Relaxed crystal structures

SrMgCl4 (P2/c), relaxed in r2SCAN:
{"group": "P2/c", "cell": {"a": 6.521, "b": 6.951, "c": 6.814, "beta": 100.16}, "sites": [["Sr", "2e", 0, 0.7737, 0.25], ["Mg", "2f", 0.5, 0.3377, 0.25], ["Cl", "4g", 0.2686, 0.4283, 0.5062], ["Cl", "4g", 0.2533, 0.0894, 0.1109]]}

BaMgF4 (Cmc21), relaxed in HSEsol:
{"group": "Cmc2_1", "cell": {"a": 4.075, "b": 14.456, "c": 5.79}, "sites": [["Ba", "4a", 0, 0.1499, 0], ["Mg", "4a", 0, 0.4155, 0.0419], ["F", "4a", 0, 0.0787, 0.5544], ["F", "4a", 0, 0.3036, 0.2337], ["F", "4a", 0, 0.336, 0.7737], ["F", "4a", 0, 0.4728, 0.3571]]}
